Relaxed structures: Si0.9375Sn0.0625/Si0.875Ge0.125 on Si(001)

Each layer is strained to the substrate's lattice, and an alloy is one quasirandom cell.

A superlattice of the two layers (Ge5Si89Sn2), relaxed in r2SCAN:
96
Lattice="7.682 0 0 0 7.682 0 0 0 33.0705" pbc="T T T"
Si 7.665 3.842 0.703
Si 3.855 3.873 0.711
Si 3.844 7.65 0.737
Si 7.677 7.681 0.728
Si 1.921 3.85 2.033
Si 5.758 3.851 2.096
Si 1.921 7.672 2.093
Si 5.758 7.671 2.104
Si 1.935 1.952 3.404
Si 1.914 5.727 3.437
Si 5.745 1.922 3.453
Si 5.763 5.759 3.486
Si 0.021 1.945 4.758
Si 3.816 1.944 4.821
Si 0.02 5.735 4.832
Si 3.816 5.735 4.828
Si 0.111 0.033 6.088
Si 3.721 0 6.135
Si 0.003 3.801 6.201
Si 3.838 3.837 6.245
Si 1.892 0.03 7.583
Sn 5.778 0.027 7.601
Si 1.898 3.817 7.595
Si 5.785 3.805 7.603
Si 1.805 5.765 8.898
Si 1.916 1.926 9.017
Si 5.888 5.635 9.017
Si 5.758 2.037 9.135
Si 0.024 1.944 10.438
Si 3.812 1.951 10.449
Si 0.037 5.738 10.43
Sn 3.815 5.744 10.434
Si 0.005 0.003 11.786
Si 0.038 3.839 11.835
Si 3.841 0.122 11.895
Si 3.811 3.729 11.947
Si 1.899 0.025 13.21
Si 5.788 0.026 13.2
Si 5.789 3.82 13.21
Si 1.898 3.819 13.274
Si 5.762 5.767 14.548
Si 1.889 1.907 14.628
Si 5.797 1.919 14.6
Si 1.922 5.777 14.576
Si 3.85 1.914 15.941
Si 3.85 5.769 15.934
Si 7.675 5.77 15.929
Si 7.676 1.914 16.002
Si 3.848 3.844 17.299
Si 7.678 3.863 17.315
Si 3.85 7.681 17.314
Si 7.676 7.662 17.331
Si 1.924 3.854 18.662
Si 5.761 3.851 18.682
Si 1.924 7.67 18.677
Si 5.761 7.672 18.694
Si 1.898 1.928 20.009
Si 5.786 1.923 20.035
Si 1.93 5.754 20.051
Si 5.754 5.759 20.066
Si 0.013 1.926 21.408
Ge 3.83 1.925 21.412
Si 0.007 5.755 21.412
Si 3.836 5.755 21.435
Si 0.007 3.842 22.786
Si 3.836 3.857 22.82
Si 0.031 7.68 22.762
Si 3.811 7.664 22.796
Ge 5.771 0.018 24.151
Si 1.912 3.847 24.176
Si 5.771 3.823 24.154
Si 1.912 7.675 24.174
Si 1.896 1.921 25.527
Si 5.787 1.945 25.549
Ge 5.765 5.734 25.579
Si 1.916 5.76 25.554
Si 0.007 1.926 26.926
Ge 3.836 1.926 26.927
Si 0.031 5.757 26.95
Si 3.809 5.757 26.953
Si 0.007 0.001 28.292
Si 0.011 3.84 28.306
Si 3.829 3.86 28.335
Si 3.833 7.663 28.321
Si 1.911 0 29.68
Si 1.911 3.841 29.695
Si 5.77 3.848 29.67
Si 5.77 7.676 29.658
Si 1.895 1.916 31.043
Si 5.785 1.915 31.015
Si 5.77 5.768 31.039
Si 1.911 5.766 31.055
Ge 3.849 1.914 32.416
Si 7.671 1.914 32.417
Si 3.847 5.768 32.401
Si 7.674 5.768 32.422
